Relaxed structures from a DFT study of SiCl2SiCl3 adsorbed on Si-terminated CoSi2(111) precovered with 2.7 Co per nm²

They can include metastable forms and reference structures, such as a clean host or a free molecule. Learned potentials proposed many of the starting structures, and made any amorphous part.

A slab (Cl5Co39Si74), relaxed in rev-vdW-DF2 with the first 54 atoms held:
118
Lattice="11.3475 0 0 -5.6737 9.8272 0 0 0 30" pbc="T T F"
Si 0 2.184 6
Si 3.783 2.184 6
Si 7.565 2.184 6
Si -1.891 5.46 6
Si 1.891 5.46 6
Si 5.674 5.46 6
Si -3.782 8.735 6
Si 0 8.735 6
Si 3.783 8.735 6
Co 1.891 1.092 6.772
Co 5.674 1.092 6.772
Co 9.456 1.092 6.772
Co 0 4.368 6.772
Co 3.783 4.368 6.772
Co 7.565 4.368 6.772
Co -1.891 7.643 6.772
Co 1.891 7.643 6.772
Co 5.674 7.643 6.772
Si 0 0 7.544
Si 3.783 0 7.544
Si 7.565 0 7.544
Si -1.891 3.276 7.544
Si 1.891 3.276 7.544
Si 5.674 3.276 7.544
Si -3.783 6.552 7.544
Si 0 6.552 7.544
Si 3.783 6.552 7.544
Si 1.891 1.092 9.088
Si 5.674 1.092 9.088
Si 9.456 1.092 9.088
Si 0 4.368 9.088
Si 3.783 4.368 9.088
Si 7.565 4.368 9.088
Si -1.891 7.643 9.088
Si 1.891 7.643 9.088
Si 5.674 7.643 9.088
Co 0 0 9.861
Co 3.783 0 9.861
Co 7.565 0 9.861
Co -1.891 3.276 9.861
Co 1.891 3.276 9.861
Co 5.674 3.276 9.861
Co -3.783 6.552 9.861
Co 0 6.552 9.861
Co 3.783 6.552 9.861
Si 0 2.184 10.633
Si 3.783 2.184 10.633
Si 7.565 2.184 10.633
Si -1.891 5.46 10.633
Si 1.891 5.46 10.633
Si 5.674 5.46 10.633
Si -3.782 8.735 10.633
Si 0 8.735 10.633
Si 3.783 8.735 10.633
Si -1.864 3.261 12.2
Si 1.914 3.261 12.182
Si 5.712 3.265 12.188
Si -3.751 6.529 12.186
Si 0.023 6.533 12.186
Si 3.813 6.538 12.196
Si -5.645 9.816 12.185
Si -1.866 9.812 12.169
Si 1.92 9.821 12.184
Co 3.811 2.173 12.931
Co -1.87 5.444 12.949
Co 1.909 5.442 12.94
Co 5.709 5.447 12.948
Co -3.76 8.715 12.935
Co 0.022 8.724 12.935
Co 3.811 8.736 12.941
Co 0.02 2.167 12.958
Co 7.595 2.175 12.962
Si 1.911 1.087 13.708
Si 5.702 1.094 13.719
Si 9.472 1.084 13.745
Si 0.01 4.359 13.731
Si 3.805 4.366 13.707
Si -1.869 7.618 13.729
Si 1.923 7.631 13.706
Si 5.685 7.63 13.73
Si 7.589 4.358 13.754
Si 3.821 2.171 15.19
Si -3.74 8.728 15.17
Si 0.015 8.745 15.159
Si 0.024 2.155 15.27
Si 7.565 2.179 15.286
Si -1.886 5.48 15.274
Si 1.915 5.46 15.251
Si 5.707 5.451 15.271
Si 3.817 8.725 15.255
Co 1.946 1.079 16.004
Co 5.676 1.097 16.037
Co 3.815 4.339 16.004
Co -0.007 4.377 16.041
Co -1.866 7.641 16.044
Co 1.921 7.635 16.007
Co 5.711 7.646 16.041
Co 9.482 1.081 16.075
Co 7.582 4.365 16.088
Si 1.869 3.285 16.608
Si 3.81 6.543 16.614
Si -1.884 3.269 16.698
Si -0.009 0.017 16.818
Si 7.625 -0.001 16.764
Si 0.041 6.497 16.833
Si 3.804 0.004 16.862
Si 5.716 3.299 16.855
Si 7.568 6.499 16.869
Co 0.079 8.688 17.413
Co -3.805 8.706 17.451
Co 3.807 2.211 17.616
Si 2.5 3.403 18.913
Si 3.986 0.996 19.446
Cl -0.048 9.36 19.586
Cl -3.32 9.314 19.65
Cl 2.96 5.224 19.776
Cl 0.889 2.723 20.027
Cl 4.106 1.721 21.394

A slab (Cl5Co39Si74, net moment 0.6 μB), relaxed in rev-vdW-DF2 with the first 54 atoms held:
118
Lattice="11.3475 0 0 -5.6737 9.8272 0 0 0 30" pbc="T T F"
Si 0 2.184 6
Si 3.783 2.184 6
Si 7.565 2.184 6
Si -1.891 5.46 6
Si 1.891 5.46 6
Si 5.674 5.46 6
Si -3.782 8.735 6
Si 0 8.735 6
Si 3.783 8.735 6
Co 1.891 1.092 6.772
Co 5.674 1.092 6.772
Co 9.456 1.092 6.772
Co 0 4.368 6.772
Co 3.783 4.368 6.772
Co 7.565 4.368 6.772
Co -1.891 7.643 6.772
Co 1.891 7.643 6.772
Co 5.674 7.643 6.772
Si 0 0 7.544
Si 3.783 0 7.544
Si 7.565 0 7.544
Si -1.891 3.276 7.544
Si 1.891 3.276 7.544
Si 5.674 3.276 7.544
Si -3.783 6.552 7.544
Si 0 6.552 7.544
Si 3.783 6.552 7.544
Si 1.891 1.092 9.088
Si 5.674 1.092 9.088
Si 9.456 1.092 9.088
Si 0 4.368 9.088
Si 3.783 4.368 9.088
Si 7.565 4.368 9.088
Si -1.891 7.643 9.088
Si 1.891 7.643 9.088
Si 5.674 7.643 9.088
Co 0 0 9.861
Co 3.783 0 9.861
Co 7.565 0 9.861
Co -1.891 3.276 9.861
Co 1.891 3.276 9.861
Co 5.674 3.276 9.861
Co -3.783 6.552 9.861
Co 0 6.552 9.861
Co 3.783 6.552 9.861
Si 0 2.184 10.633
Si 3.783 2.184 10.633
Si 7.565 2.184 10.633
Si -1.891 5.46 10.633
Si 1.891 5.46 10.633
Si 5.674 5.46 10.633
Si -3.782 8.735 10.633
Si 0 8.735 10.633
Si 3.783 8.735 10.633
Si -1.858 3.262 12.203
Si 1.912 3.261 12.187
Si 5.709 3.258 12.189
Si -3.748 6.533 12.19
Si 0.025 6.528 12.182
Si 3.809 6.537 12.195
Si -5.646 9.819 12.189
Si -1.862 9.815 12.164
Si 1.922 9.821 12.181
Co 3.803 2.172 12.937
Co 1.906 5.441 12.943
Co 5.708 5.439 12.937
Co -3.753 8.728 12.94
Co 0.026 8.719 12.915
Co 3.805 8.738 12.938
Co 0.027 2.171 12.964
Co 7.597 2.173 12.958
Co -1.863 5.445 12.96
Si 1.905 1.088 13.743
Si 5.705 1.085 13.709
Si 3.801 4.368 13.723
Si 7.593 4.357 13.745
Si -1.865 7.623 13.726
Si 1.922 7.628 13.718
Si 5.684 7.63 13.708
Si 9.481 1.087 13.755
Si 0.019 4.353 13.755
Si 0.018 8.739 15.131
Si 3.818 2.161 15.173
Si -3.746 8.724 15.178
Si 0.064 2.157 15.289
Si 7.572 2.154 15.282
Si 1.918 5.446 15.265
Si 5.703 5.446 15.255
Si -1.85 5.478 15.288
Si 3.807 8.721 15.254
Co 5.677 1.071 16.013
Co 3.808 4.349 16.032
Co 1.914 7.634 16.023
Co 5.701 7.63 16.004
Co -1.859 7.656 16.04
Co 1.953 1.065 16.066
Co 9.486 1.08 16.083
Co 0.032 4.352 16.081
Co 7.605 4.357 16.066
Si 3.808 6.54 16.627
Si -1.864 3.267 16.707
Si 5.73 3.304 16.773
Si 7.581 6.507 16.789
Si 1.962 9.826 16.832
Si 5.658 9.821 16.795
Si 1.89 3.31 16.857
Si 0.046 6.495 16.856
Si -1.85 9.791 17.036
Co 0.087 8.714 17.407
Co 3.82 2.232 17.457
Co -3.813 8.699 17.462
Si -0.295 9.412 19.435
Cl 4.425 1.614 19.642
Cl -3.914 8.735 19.767
Cl -1.835 6.157 20.218
Si -1.995 8.184 20.568
Cl 1.195 9.555 20.888
Cl -2.204 8.502 22.585

A slab (Co39Si72, net moment 2.5 μB), relaxed in rev-vdW-DF2 with the first 54 atoms held:
111
Lattice="11.3475 0 0 -5.6737 9.8272 0 0 0 30" pbc="T T F"
Si 0 2.184 6
Si 3.783 2.184 6
Si 7.565 2.184 6
Si -1.891 5.46 6
Si 1.891 5.46 6
Si 5.674 5.46 6
Si -3.782 8.735 6
Si 0 8.735 6
Si 3.783 8.735 6
Co 1.891 1.092 6.772
Co 5.674 1.092 6.772
Co 9.456 1.092 6.772
Co 0 4.368 6.772
Co 3.783 4.368 6.772
Co 7.565 4.368 6.772
Co -1.891 7.643 6.772
Co 1.891 7.643 6.772
Co 5.674 7.643 6.772
Si 0 0 7.544
Si 3.783 0 7.544
Si 7.565 0 7.544
Si -1.891 3.276 7.544
Si 1.891 3.276 7.544
Si 5.674 3.276 7.544
Si -3.783 6.552 7.544
Si 0 6.552 7.544
Si 3.783 6.552 7.544
Si 1.891 1.092 9.088
Si 5.674 1.092 9.088
Si 9.456 1.092 9.088
Si 0 4.368 9.088
Si 3.783 4.368 9.088
Si 7.565 4.368 9.088
Si -1.891 7.643 9.088
Si 1.891 7.643 9.088
Si 5.674 7.643 9.088
Co 0 0 9.861
Co 3.783 0 9.861
Co 7.565 0 9.861
Co -1.891 3.276 9.861
Co 1.891 3.276 9.861
Co 5.674 3.276 9.861
Co -3.783 6.552 9.861
Co 0 6.552 9.861
Co 3.783 6.552 9.861
Si 0 2.184 10.633
Si 3.783 2.184 10.633
Si 7.565 2.184 10.633
Si -1.891 5.46 10.633
Si 1.891 5.46 10.633
Si 5.674 5.46 10.633
Si -3.782 8.735 10.633
Si 0 8.735 10.633
Si 3.783 8.735 10.633
Si -1.867 3.262 12.204
Si 1.914 3.258 12.185
Si 5.7 3.259 12.185
Si -3.755 6.537 12.185
Si 0.021 6.538 12.186
Si 3.807 6.537 12.191
Si -5.647 9.816 12.185
Si -1.866 9.813 12.171
Si 1.914 9.816 12.186
Co 3.804 2.16 12.938
Co 1.901 5.439 12.934
Co 5.706 5.441 12.935
Co -3.752 8.729 12.938
Co 0.013 8.728 12.938
Co 3.805 8.737 12.934
Co 0.028 2.168 12.962
Co 7.58 2.167 12.959
Co -1.869 5.455 12.959
Si 1.898 1.088 13.75
Si 5.705 1.088 13.748
Si 9.474 1.09 13.739
Si 0.011 4.353 13.739
Si 3.799 4.37 13.716
Si 7.59 4.353 13.736
Si -1.872 7.619 13.748
Si 1.921 7.626 13.714
Si 5.68 7.628 13.716
Si 3.804 2.159 15.157
Si 1.918 5.448 15.247
Si -3.751 8.729 15.157
Si 0.008 8.731 15.158
Si 3.806 8.718 15.247
Si 0.059 2.15 15.283
Si 7.554 2.15 15.283
Si 5.692 5.449 15.25
Si -1.868 5.486 15.283
Co 3.805 4.361 16.024
Co 7.592 4.352 16.049
Co 1.921 7.626 16.02
Co 5.691 7.627 16.023
Co 1.942 1.063 16.095
Co 5.671 1.069 16.093
Co 9.481 1.083 16.051
Co 0.02 4.351 16.051
Co -1.872 7.658 16.093
Si 3.803 6.54 16.634
Si -1.872 3.265 16.681
Si 1.872 3.314 16.805
Si 5.735 3.316 16.806
Si 0.043 6.482 16.8
Si 7.561 6.479 16.806
Si 1.972 9.825 16.8
Si 5.631 9.825 16.805
Si -1.867 9.814 17.189
Co 3.802 2.249 17.364
Co -3.83 8.687 17.364
Co 0.086 8.685 17.362
